Relaxed structures from a DFT study of an O vacancy near the interface of Al2O3 on Al0.25Ga0.75N(0001)

They can include metastable forms and reference structures, such as a clean host or a free molecule. Learned potentials proposed many of the starting structures, and made any amorphous part.

A reaction's end (Al71Ga56H5N75O78, charge +1), relaxed in r2SCAN:
285
Lattice="11.4785 0 0 -0.4415 11.47 0 -0.3357 -0.4538 23.5157" pbc="T T T"
N 3.487 0.887 0.022
N 5.572 3.18 0.04
N 2.523 4.003 0.131
N 10.945 4.798 0.13
N 7.837 5.497 0.069
N 0.797 10.091 0.067
N 0.352 1.686 0.204
N 8.718 2.401 0.157
N 4.706 6.293 0.207
N 6.913 8.594 0.189
N 6.532 0.166 0.32
N 1.729 7.083 0.284
N 10.035 7.846 0.329
N 3.941 9.329 0.26
N 9.11 10.923 0.335
Al 5.171 1.46 0.734
Ga 2.178 2.181 0.732
Ga 7.344 3.722 0.695
Ga 10.47 3.007 0.76
Ga 4.318 4.466 0.774
Ga 1.217 5.258 0.819
Ga 9.563 6.004 0.82
Ga 6.533 6.765 0.787
Ga 2.561 10.626 0.769
Ga 10.953 11.342 0.812
Al 8.279 0.722 0.887
Al 3.481 7.575 0.854
Ga 0.348 8.354 0.859
Ga 8.661 9.094 0.906
Al 5.66 9.839 0.866
N 5.169 1.398 2.678
N 2.152 2.172 2.706
N 10.512 2.973 2.713
N 7.394 3.731 2.694
N 4.315 4.494 2.732
N 6.52 6.802 2.742
N 3.396 7.563 2.739
N 2.551 10.671 2.729
N 8.237 0.686 2.766
N 1.238 5.307 2.77
N 9.608 6.018 2.773
N 0.39 8.309 2.801
N 8.721 9.094 2.822
N 5.657 9.896 2.752
N 10.945 11.375 2.755
Al 6.499 0.187 3.346
Al 3.442 0.936 3.341
Ga 5.635 3.198 3.328
Ga 2.55 3.978 3.349
Ga 0.365 1.701 3.355
Ga 8.73 2.479 3.358
Ga 10.947 4.751 3.385
Ga 7.827 5.506 3.365
Ga 4.75 6.287 3.359
Al 1.684 7.05 3.381
Ga 10.064 7.811 3.39
Ga 6.948 8.584 3.41
Ga 3.868 9.366 3.356
Ga 0.807 10.12 3.398
Ga 9.16 10.895 3.396
N 6.522 0.182 5.249
N 3.41 0.901 5.26
N 0.319 1.725 5.315
N 8.784 2.481 5.319
N 5.648 3.22 5.29
N 2.555 3.981 5.305
N 7.813 5.551 5.322
N 4.801 6.32 5.317
N 1.676 7.042 5.28
N 10.035 7.844 5.348
N 3.844 9.389 5.31
N 0.83 10.133 5.346
N 10.932 4.711 5.351
N 6.99 8.568 5.36
N 9.172 10.844 5.352
Ga 8.285 0.685 5.926
Ga 5.18 1.434 5.906
Ga 2.105 2.196 5.944
Al 10.508 2.957 5.939
Ga 7.418 3.74 5.922
Ga 4.329 4.519 5.905
Ga 1.235 5.26 5.941
Ga 9.606 6.029 5.924
Al 6.533 6.816 5.915
Ga 3.441 7.583 5.93
Ga 0.357 8.332 5.927
Al 8.729 9.093 5.937
Ga 5.638 9.87 5.925
Al 2.557 10.636 5.926
Ga -0.087 -0.078 5.958
N 6.545 6.824 7.802
N 8.745 9.108 7.841
N 2.576 10.614 7.829
N -0.053 -0.047 7.922
N 8.289 0.715 7.891
N 5.171 1.451 7.862
N 2.07 2.236 7.929
N 10.509 2.901 7.853
N 7.448 3.712 7.882
N 4.292 4.515 7.854
N 1.274 5.231 7.921
N 9.626 6.015 7.882
N 3.454 7.625 7.89
N 0.369 8.321 7.879
N 5.595 9.878 7.876
Ga 5.638 3.241 8.44
Ga 6.509 0.192 8.507
Ga 3.406 0.928 8.507
Al 0.344 1.691 8.536
Al 8.758 2.456 8.455
Al 2.595 3.978 8.478
Ga 10.941 4.708 8.455
Ga 7.824 5.543 8.476
Ga 4.799 6.317 8.469
Ga 1.697 7.057 8.502
Ga 10.074 7.82 8.459
Ga 6.955 8.612 8.489
Al 3.867 9.387 8.475
Ga 0.817 10.102 8.524
Ga 9.196 10.896 8.498
N 8.791 2.473 10.345
N 5.622 3.277 10.388
N 2.682 3.988 10.396
N 10.925 4.679 10.444
N 7.822 5.555 10.441
N 4.837 6.31 10.393
N 10.088 7.789 10.423
N 6.931 8.724 10.428
N 3.859 9.428 10.375
N 6.465 0.214 10.479
N 3.379 0.896 10.484
N 0.318 1.687 10.494
N 1.712 7.033 10.487
N 0.852 10.051 10.494
N 9.217 10.899 10.456
Ga 7.422 3.719 10.886
Ga 1.272 5.204 10.892
Ga 9.604 6.008 10.89
Ga 5.132 1.52 11.023
Al 10.471 2.925 11.04
Al 4.416 4.588 10.981
Ga 3.525 7.605 10.953
Ga 8.743 9.118 10.976
Al 5.585 9.927 11.02
Ga 8.282 0.696 11.059
Ga 2.102 2.235 11.053
Ga 0.365 8.265 11.134
Al 2.552 10.604 11.098
Ga -0.054 -0.177 11.17
Ga 6.55 6.94 11.318
H 8.281 0.782 12.596
O 1.153 4.98 12.726
O 7.392 3.518 12.775
O 4.739 4.761 12.759
O 3.876 7.491 12.782
O 9.072 8.896 12.793
O 5.275 9.915 12.771
O 4.77 2.018 12.86
O 10.414 2.974 12.873
H 8.157 5.309 12.88
O 2.546 10.771 12.893
O 1.893 2.415 12.986
O 0.203 7.85 13.036
O -0.273 10.714 12.978
O 8.871 5.949 13.078
Al 8.104 7.637 13.516
Al 5.7 3.398 13.631
Al 0.534 3.53 13.653
Al 8.781 2.834 13.772
Al 3.965 6.02 13.787
Al 0.817 6.36 13.79
Al 5.16 8.37 13.778
Al 10.569 9.179 13.92
Al 4.087 10.808 13.879
Al 3.34 2.164 13.982
Al 1.123 11.13 14.158
O 8.707 1.261 14.629
O -0.401 5.372 14.609
O 6.913 8.518 14.64
O 2.397 6.177 14.655
O 5.569 0.394 14.838
O 4.152 3.539 14.849
O 5.115 6.796 14.848
O 9.513 7.565 14.945
O 4.156 9.355 14.922
O 3.152 0.644 14.952
Al 9.309 5.69 14.956
O 0.459 0.789 15.053
O 6.702 2.887 15.065
O 9.028 3.926 15.095
O 0.718 9.627 15.101
O 9.455 10.172 15.076
Al 10.185 0.422 15.255
Al 7.065 1.07 15.44
O 0.865 3.351 15.39
O 7.473 5.801 15.544
Al 7.973 9.526 15.776
Al 6.481 7.208 16.005
Al 7.467 4.087 16.217
Al -0.1 4.723 16.324
Al 4.55 0.761 16.38
Al 2.333 6.355 16.433
O 7.253 10.977 16.395
Al 0.559 1.92 16.556
Al 4.329 3.859 16.598
Al 3.984 9.05 16.625
O 2.478 8.102 16.739
O 10.321 1.265 16.773
O 9.721 5.705 16.821
Al 0.953 9.115 16.766
O 0.717 6.14 16.879
Al 9.602 7.488 16.948
O 7.925 8.156 16.914
O 6.187 1.349 17.047
O 3.814 2.255 17.131
O 5.913 4.393 17.242
O 5.273 7.92 17.2
O 3.255 5.119 17.28
O 10.761 8.798 17.284
O 3.958 10.687 17.331
O -0.209 3.4 17.539
O 8.487 3.693 17.681
Al 7.177 0.268 17.934
Al 9.618 2.375 17.946
O 1.515 1.316 17.984
O 1.543 9.81 18.346
O 8.498 1.097 18.637
Al 9.058 5.236 18.575
Al 3.259 2.233 18.82
O 9.692 7.126 18.852
Al 5.056 7.577 18.943
Al 10.269 9.226 18.983
Al 1.517 -0.082 19.104
Al 5.872 4.537 19.076
O 5.903 10.71 19.101
O 2.093 3.594 19.197
O 3.732 8.741 19.227
O 8.667 10.016 19.19
Al 4.09 10.585 19.248
O -0.64 10.931 19.189
Al 0.267 3.377 19.339
Al 2.911 5.221 19.255
O 4.633 5.915 19.297
O 1.677 6.564 19.35
O 3.386 0.528 19.483
O 10.557 2.067 19.48
O 4.769 3.182 19.533
O 10.637 4.855 19.464
Al 1.933 8.369 19.515
Al 9.843 0.399 19.575
O 7.513 5.122 19.577
Al -0.197 6.576 19.686
Al 7.103 9.6 19.733
O 6.488 8.009 19.793
O 0.106 8.423 19.936
O 1.572 -0.346 21.023
O 6.704 1.998 21.217
O 0.534 3.543 21.217
O 3.028 5.04 21.176
O 3.975 10.526 21.195
O 9.279 0.525 21.293
O 2.039 8.589 21.334
O 3.385 2.206 21.436
Al 5.212 2.847 21.434
O 5.777 4.677 21.413
O 10.797 6.284 21.449
O 8.928 3.769 21.473
Al 7.577 5.045 21.524
O 7.229 9.669 21.499
Al 3.167 0.379 21.562
O 8.005 6.842 21.603
O 4.807 7.558 21.587
O 10.013 9.197 21.613
Al 0.466 9.519 21.637
Al 10.582 4.466 21.742
Al 8.321 2.039 21.777
Al 2.224 3.559 21.769
Al 6.612 7.988 21.762
Al 4.453 5.812 21.858
Al 3.656 8.919 21.916
Al 9.615 7.458 22.019
Al 8.739 10.394 22.035
H 0.01 1.209 22.697
H 6.225 -0.305 22.81
H 1.359 6.647 22.779

A reaction's end (Al71Ga56H5N75O78, charge +1), relaxed in r2SCAN:
285
Lattice="11.4785 0 0 -0.4415 11.47 0 -0.3357 -0.4538 23.5157" pbc="T T T"
N 3.489 0.89 0.021
N 5.576 3.183 0.043
N 2.525 4.006 0.132
N 10.947 4.801 0.128
N 7.839 5.498 0.069
N 0.8 10.094 0.064
N 0.353 1.688 0.205
N 8.72 2.403 0.155
N 4.708 6.295 0.206
N 6.916 8.595 0.19
N 6.533 0.167 0.323
N 1.731 7.084 0.285
N 10.038 7.847 0.33
N 3.942 9.332 0.259
N 9.112 10.925 0.337
Al 5.173 1.464 0.734
Ga 2.179 2.184 0.733
Ga 7.346 3.724 0.696
Ga 10.471 3.01 0.76
Ga 4.321 4.468 0.776
Ga 1.218 5.259 0.821
Ga 9.564 6.004 0.819
Ga 6.536 6.765 0.789
Ga 2.562 10.628 0.768
Ga 10.956 11.343 0.813
Al 8.281 0.724 0.887
Al 3.483 7.575 0.854
Ga 0.351 8.356 0.859
Ga 8.663 9.094 0.908
Al 5.661 9.839 0.867
N 5.169 1.397 2.68
N 2.152 2.172 2.708
N 10.511 2.974 2.714
N 7.394 3.73 2.697
N 4.314 4.494 2.737
N 6.52 6.801 2.746
N 3.397 7.56 2.742
N 2.551 10.669 2.729
N 8.238 0.687 2.767
N 1.236 5.306 2.774
N 9.606 6.015 2.774
N 0.391 8.306 2.802
N 8.722 9.091 2.826
N 5.657 9.893 2.755
N 10.948 11.373 2.756
Al 6.5 0.186 3.343
Al 3.442 0.933 3.341
Ga 5.636 3.197 3.331
Ga 0.364 1.702 3.356
Ga 8.731 2.479 3.362
Ga 2.548 3.979 3.354
Ga 10.945 4.75 3.391
Ga 7.827 5.505 3.37
Ga 4.752 6.286 3.365
Al 1.683 7.047 3.387
Ga 10.067 7.805 3.392
Ga 6.949 8.58 3.415
Ga 3.866 9.363 3.356
Ga 0.807 10.115 3.401
Ga 9.162 10.894 3.394
N 6.521 0.18 5.245
N 3.407 0.893 5.26
N 0.316 1.725 5.317
N 8.784 2.479 5.325
N 5.646 3.217 5.296
N 2.55 3.98 5.311
N 7.808 5.546 5.329
N 4.803 6.317 5.328
N 1.675 7.036 5.289
N 10.036 7.832 5.348
N 3.841 9.382 5.312
N 0.829 10.123 5.35
N 9.175 10.841 5.35
N 10.925 4.71 5.356
N 6.991 8.564 5.373
Ga 8.285 0.68 5.923
Ga 5.176 1.43 5.902
Ga 2.103 2.192 5.943
Al 10.508 2.959 5.95
Ga 7.418 3.737 5.933
Ga 4.325 4.514 5.909
Ga 9.597 6.021 5.944
Al 6.535 6.808 5.931
Ga 3.44 7.576 5.938
Ga 0.351 8.323 5.94
Al 8.742 9.087 5.929
Ga 5.631 9.873 5.915
Al 2.554 10.629 5.929
Ga -0.083 -0.08 5.954
Ga 1.224 5.255 5.956
N 6.551 6.827 7.832
N 8.767 9.101 7.832
N 2.575 10.599 7.835
N -0.043 -0.05 7.915
N 8.287 0.701 7.887
N 5.162 1.44 7.857
N 2.071 2.227 7.926
N 10.508 2.902 7.864
N 7.446 3.702 7.895
N 4.285 4.507 7.859
N 1.256 5.223 7.938
N 9.6 6.001 7.899
N 3.456 7.614 7.901
N 0.356 8.305 7.894
N 5.587 9.884 7.871
Ga 5.635 3.227 8.431
Ga 6.972 8.642 8.411
Ga 6.505 0.199 8.508
Ga 3.4 0.916 8.509
Al 0.344 1.688 8.533
Al 8.762 2.441 8.457
Al 2.58 3.969 8.476
Ga 10.911 4.716 8.508
Ga 7.815 5.529 8.542
Ga 4.799 6.306 8.481
Ga 1.694 7.048 8.512
Ga 10.064 7.784 8.501
Al 3.865 9.374 8.482
Ga 0.813 10.088 8.528
Ga 9.211 10.893 8.484
N 8.812 2.419 10.345
N 5.611 3.246 10.374
N 2.653 3.962 10.396
N 4.805 6.252 10.401
N 6.994 8.932 10.367
N 3.864 9.405 10.39
N 9.253 10.899 10.431
N 6.459 0.237 10.488
N 3.368 0.875 10.491
N 0.323 1.678 10.487
N 10.89 4.687 10.489
N 7.783 5.464 10.5
N 1.713 7.023 10.492
N 10.063 7.736 10.457
N 0.851 10.03 10.498
H 6.746 8.004 10.695
Ga 7.432 3.623 10.896
Al 4.377 4.525 10.94
Ga 1.246 5.198 10.893
Ga 5.109 1.518 11.033
Al 10.481 2.917 11.039
Ga 3.528 7.571 10.981
Ga 8.833 9.141 10.99
Al 5.551 9.985 11.033
Ga 8.304 0.66 11.071
Ga 2.088 2.217 11.066
Ga 0.353 8.24 11.136
Al 2.543 10.584 11.11
Ga -0.035 -0.171 11.166
Ga 9.527 5.977 11.156
Ga 6.412 6.383 11.685
H 8.346 0.627 12.605
O 4.921 4.813 12.699
O 1.214 5.001 12.732
O 7.372 3.301 12.751
O 3.888 7.411 12.807
O 9.081 8.95 12.81
O 5.282 9.873 12.775
O 4.717 2.067 12.866
O 10.434 2.965 12.868
O 2.566 10.771 12.907
O 1.87 2.433 12.988
O 8.992 6.059 13.016
O 0.236 7.874 13.05
O -0.248 10.737 12.976
Al 5.744 3.374 13.611
Al 8.248 7.61 13.551
Al 8.81 2.82 13.735
Al 0.525 3.579 13.672
Al 3.977 5.925 13.848
Al 0.841 6.376 13.792
Al 5.158 8.321 13.79
Al 10.608 9.207 13.936
Al 4.107 10.781 13.875
Al 3.307 2.23 14.002
Al 1.135 11.17 14.165
O 8.692 1.269 14.628
O -0.364 5.321 14.578
O 6.948 8.471 14.593
O 2.4 6.186 14.681
O 5.562 0.405 14.813
O 4.103 3.716 14.783
Al 9.33 5.661 14.824
O 5.12 6.766 14.874
O 4.179 9.339 14.926
O 3.136 0.704 14.964
O 0.447 0.807 15.05
O 9.59 7.583 14.963
O 6.634 2.908 15.108
O 9.019 3.911 15.055
O 0.738 9.662 15.106
O 9.466 10.184 15.081
Al 10.176 0.435 15.257
Al 7.055 1.081 15.437
O 0.896 3.357 15.401
O 7.507 5.812 15.483
Al 7.978 9.518 15.752
Al 6.509 7.193 15.996
Al 7.486 4.115 16.189
Al -0.11 4.734 16.328
Al 4.543 0.773 16.365
Al 2.322 6.373 16.45
O 7.242 10.963 16.372
Al 0.561 1.931 16.549
Al 4.347 3.923 16.568
Al 3.997 9.05 16.633
O 2.481 8.118 16.746
O 10.321 1.273 16.774
O 9.724 5.682 16.781
Al 0.963 9.138 16.768
O 0.697 6.166 16.866
Al 9.635 7.469 16.904
O 7.944 8.145 16.887
O 6.18 1.33 17.045
O 3.834 2.307 17.077
O 5.926 4.459 17.226
O 5.295 7.927 17.195
O 3.255 5.144 17.29
O 10.774 8.801 17.274
O 3.952 10.697 17.316
O -0.209 3.405 17.536
O 8.482 3.694 17.664
Al 7.182 0.252 17.92
Al 9.613 2.379 17.942
O 1.538 1.328 17.967
O 1.55 9.825 18.351
O 8.497 1.092 18.627
Al 9.066 5.242 18.552
Al 3.26 2.249 18.772
O 9.702 7.114 18.82
Al 5.066 7.584 18.937
Al 10.275 9.232 18.961
Al 1.523 -0.067 19.101
Al 5.879 4.553 19.063
O 5.905 10.702 19.092
O 2.095 3.6 19.186
O 3.738 8.748 19.213
O 8.672 10.015 19.186
Al 4.09 10.595 19.239
O -0.635 10.941 19.175
Al 0.268 3.382 19.335
Al 2.917 5.227 19.256
O 4.638 5.926 19.303
O 1.68 6.57 19.342
O 3.398 0.55 19.467
O 10.556 2.071 19.476
O 4.771 3.195 19.511
O 10.639 4.856 19.46
Al 1.936 8.375 19.509
Al 9.844 0.402 19.569
O 7.522 5.124 19.57
Al -0.197 6.58 19.674
Al 7.109 9.601 19.734
O 6.494 8.009 19.796
O 0.104 8.428 19.927
O 1.578 -0.334 21.016
O 6.705 2.002 21.213
O 0.539 3.546 21.214
O 3.031 5.044 21.175
O 3.972 10.533 21.186
O 9.28 0.527 21.289
O 2.041 8.598 21.327
O 3.397 2.215 21.441
Al 5.214 2.854 21.42
O 5.781 4.681 21.409
O 10.8 6.288 21.442
O 8.931 3.77 21.472
Al 7.583 5.048 21.516
O 7.233 9.672 21.499
Al 3.173 0.39 21.559
O 8.01 6.845 21.603
O 4.809 7.566 21.588
O 10.019 9.201 21.617
Al 0.467 9.527 21.631
Al 10.585 4.469 21.737
Al 8.322 2.042 21.775
Al 2.229 3.562 21.769
Al 6.615 7.991 21.763
Al 4.457 5.817 21.855
Al 3.657 8.926 21.914
Al 9.621 7.462 22.019
Al 8.742 10.397 22.036
H 0.012 1.212 22.699
H 6.227 -0.304 22.813
H 1.361 6.647 22.78

A reaction's end (Al71Ga56H5N75O78, charge +1), relaxed in r2SCAN:
285
Lattice="11.4785 0 0 -0.4415 11.47 0 -0.3357 -0.4538 23.5157" pbc="T T T"
N 3.488 0.887 0.019
N 5.574 3.18 0.041
N 2.525 4.003 0.13
N 10.945 4.797 0.126
N 7.838 5.496 0.068
N 0.8 10.091 0.065
N 0.353 1.684 0.204
N 8.719 2.399 0.155
N 4.706 6.293 0.208
N 6.914 8.593 0.189
N 6.532 0.164 0.322
N 1.73 7.082 0.284
N 10.035 7.845 0.331
N 3.941 9.328 0.26
N 9.111 10.922 0.337
Al 5.172 1.459 0.733
Ga 2.178 2.181 0.73
Ga 7.345 3.721 0.694
Ga 10.47 3.006 0.757
Ga 4.319 4.465 0.774
Ga 1.216 5.256 0.817
Ga 9.564 6.002 0.819
Ga 6.535 6.763 0.788
Ga 2.561 10.625 0.768
Ga 10.954 11.339 0.814
Al 8.279 0.72 0.888
Al 3.481 7.573 0.855
Ga 0.349 8.353 0.859
Ga 8.661 9.092 0.907
Al 5.66 9.836 0.867
N 5.167 1.392 2.678
N 2.149 2.168 2.706
N 10.51 2.969 2.711
N 7.393 3.726 2.694
N 4.312 4.49 2.734
N 6.518 6.798 2.744
N 3.393 7.559 2.743
N 2.548 10.667 2.729
N 8.235 0.682 2.768
N 1.235 5.304 2.768
N 9.606 6.013 2.773
N 0.388 8.305 2.801
N 8.718 9.089 2.824
N 5.656 9.891 2.754
N 10.944 11.37 2.757
Al 6.498 0.182 3.347
Al 3.44 0.931 3.341
Ga 5.634 3.192 3.325
Ga 2.544 3.975 3.348
Ga 0.361 1.698 3.357
Ga 8.73 2.474 3.358
Ga 10.945 4.746 3.384
Ga 7.826 5.501 3.365
Ga 4.748 6.283 3.36
Al 1.678 7.044 3.382
Ga 10.063 7.807 3.39
Ga 6.946 8.578 3.413
Ga 3.866 9.363 3.356
Ga 0.804 10.114 3.401
Ga 9.158 10.889 3.399
N 6.519 0.173 5.251
N 3.405 0.894 5.261
N 0.312 1.72 5.318
N 8.782 2.473 5.321
N 5.644 3.21 5.288
N 2.544 3.975 5.304
N 10.927 4.704 5.348
N 7.808 5.542 5.323
N 4.796 6.313 5.322
N 1.665 7.034 5.283
N 10.031 7.837 5.346
N 3.841 9.384 5.312
N 0.826 10.124 5.35
N 6.987 8.559 5.368
N 9.169 10.834 5.357
Ga 8.282 0.678 5.928
Ga 5.176 1.425 5.906
Ga 2.098 2.189 5.944
Al 10.504 2.955 5.949
Ga 7.415 3.73 5.92
Ga 4.32 4.504 5.894
Ga 9.605 6.022 5.923
Al 6.53 6.805 5.919
Ga 3.43 7.578 5.922
Ga 0.346 8.324 5.937
Al 8.729 9.082 5.942
Ga 5.635 9.863 5.926
Al 2.551 10.63 5.928
Ga 11.388 -0.084 5.958
Ga 1.222 5.252 5.951
N 4.277 4.494 7.843
N 6.539 6.808 7.815
N 2.571 10.603 7.832
N -0.057 -0.054 7.921
N 8.284 0.703 7.892
N 5.165 1.438 7.862
N 2.063 2.225 7.927
N 10.502 2.901 7.864
N 7.443 3.696 7.879
N 1.256 5.222 7.934
N 9.62 6.006 7.872
N 3.439 7.62 7.884
N 0.35 8.31 7.891
N 8.744 9.091 7.85
N 5.593 9.868 7.886
Ga 5.634 3.229 8.438
Ga 4.767 6.295 8.419
Ga 6.506 0.187 8.513
Ga 3.398 0.92 8.509
Al 0.336 1.687 8.536
Al 8.754 2.444 8.463
Al 2.578 3.966 8.478
Ga 10.913 4.714 8.503
Ga 7.843 5.517 8.468
Ga 1.683 7.049 8.505
Ga 10.061 7.786 8.502
Ga 6.958 8.609 8.474
Al 3.86 9.378 8.476
Ga 0.808 10.092 8.528
Ga 9.196 10.885 8.494
N 8.785 2.46 10.351
N 5.613 3.262 10.38
N 2.664 3.978 10.394
N 7.817 5.527 10.428
N 4.787 6.28 10.351
N 6.929 8.68 10.45
N 3.859 9.417 10.38
N 9.216 10.882 10.444
N 6.465 0.196 10.487
N 3.372 0.887 10.485
N 0.311 1.681 10.49
N 10.886 4.693 10.486
N 1.706 7.027 10.49
N 10.067 7.75 10.456
N 0.847 10.041 10.497
Ga 7.414 3.7 10.917
Ga 1.247 5.197 10.891
Ga 5.126 1.51 11.029
Al 10.467 2.924 11.042
Al 4.395 4.554 10.977
Ga 6.521 6.846 10.996
Ga 3.506 7.601 10.958
Ga 8.766 9.108 10.984
Al 5.581 9.914 11.03
Ga 8.287 0.681 11.07
Ga 2.09 2.227 11.062
Ga 0.347 8.254 11.134
Al 2.546 10.598 11.102
Ga -0.056 -0.177 11.165
Ga 9.549 5.998 11.158
H 8.334 0.687 12.605
H 6.683 7.135 12.624
O 4.782 4.766 12.738
O 1.195 4.996 12.726
O 7.352 3.352 12.755
O 3.956 7.478 12.765
O 9.093 8.965 12.809
O 5.294 9.902 12.783
O 4.738 2.016 12.861
O 10.42 2.97 12.87
O 2.564 10.772 12.896
O 1.874 2.424 12.989
O 8.966 6.092 13.011
O 0.238 7.878 13.048
O -0.245 10.75 12.98
Al 5.71 3.376 13.623
Al 8.307 7.647 13.611
Al 8.781 2.828 13.738
Al 0.522 3.57 13.667
Al 3.999 6.007 13.786
Al 0.839 6.374 13.787
Al 5.164 8.387 13.817
Al 10.628 9.23 13.93
Al 4.099 10.825 13.879
Al 3.32 2.193 13.989
Al 1.145 11.168 14.165
O 8.703 1.269 14.629
O -0.369 5.327 14.571
O 2.428 6.205 14.642
O 6.97 8.502 14.607
O 5.577 0.41 14.839
O 4.138 3.582 14.831
Al 9.329 5.657 14.819
O 5.14 6.809 14.847
O 4.169 9.376 14.937
O 3.154 0.664 14.951
O 9.603 7.581 14.977
O 0.465 0.804 15.063
O 6.675 2.905 15.093
O 9.028 3.916 15.059
O 0.739 9.656 15.101
O 9.476 10.189 15.089
Al 10.189 0.444 15.256
Al 7.069 1.092 15.448
O 0.885 3.358 15.399
O 7.51 5.82 15.495
Al 7.991 9.54 15.781
Al 6.518 7.209 15.996
Al 7.49 4.115 16.19
Al -0.108 4.736 16.322
Al 4.559 0.774 16.382
Al 2.344 6.369 16.42
O 7.252 10.979 16.396
Al 0.566 1.935 16.559
Al 4.345 3.882 16.584
Al 3.998 9.061 16.642
O 2.493 8.114 16.738
O 10.325 1.279 16.776
O 9.734 5.683 16.788
O 0.715 6.172 16.826
Al 0.967 9.126 16.763
Al 9.64 7.467 16.913
O 7.954 8.152 16.896
O 6.191 1.351 17.058
O 3.826 2.276 17.117
O 5.926 4.438 17.225
O 5.299 7.931 17.192
O 3.258 5.132 17.273
O 10.779 8.798 17.279
O 3.964 10.702 17.334
O -0.201 3.412 17.541
O 8.488 3.696 17.666
Al 7.183 0.269 17.938
Al 9.618 2.383 17.948
O 1.529 1.328 17.986
O 1.552 9.818 18.346
O 8.503 1.1 18.64
Al 9.069 5.24 18.555
Al 3.262 2.241 18.805
O 9.706 7.114 18.827
Al 5.068 7.581 18.934
Al 10.277 9.23 18.965
Al 1.524 -0.075 19.103
Al 5.881 4.548 19.06
O 5.91 10.71 19.105
O 2.099 3.602 19.193
Al 2.917 5.229 19.249
O 3.741 8.745 19.212
O 8.674 10.015 19.186
O -0.634 10.937 19.179
Al 0.274 3.382 19.338
O 4.639 5.923 19.291
O 1.675 6.567 19.333
Al 4.096 10.592 19.25
O 3.395 0.538 19.483
O 10.563 2.072 19.48
O 4.777 3.192 19.521
O 10.64 4.855 19.467
Al 1.937 8.373 19.507
Al 9.851 0.403 19.574
O 7.522 5.123 19.57
Al -0.197 6.58 19.684
Al 7.112 9.601 19.735
O 6.494 8.01 19.794
O 0.106 8.428 19.932
O 1.577 -0.343 21.02
O 6.706 1.998 21.214
O 0.541 3.546 21.216
O 3.031 5.048 21.172
O 3.976 10.526 21.193
O 9.284 0.525 21.292
O 2.043 8.59 21.326
O 3.394 2.213 21.435
Al 5.216 2.852 21.423
O 5.781 4.681 21.412
O 10.8 6.288 21.447
O 8.929 3.768 21.471
Al 7.582 5.046 21.516
O 7.235 9.669 21.5
Al 3.172 0.384 21.558
O 8.009 6.843 21.602
O 4.811 7.562 21.586
O 10.018 9.198 21.617
Al 0.468 9.52 21.633
Al 10.584 4.467 21.735
Al 8.322 2.039 21.776
Al 2.23 3.564 21.766
Al 6.615 7.989 21.762
Al 4.457 5.815 21.858
Al 3.657 8.92 21.917
Al 9.618 7.46 22.021
Al 8.744 10.395 22.037
H 0.011 1.206 22.697
H 6.227 -0.308 22.811
H 1.36 6.647 22.779
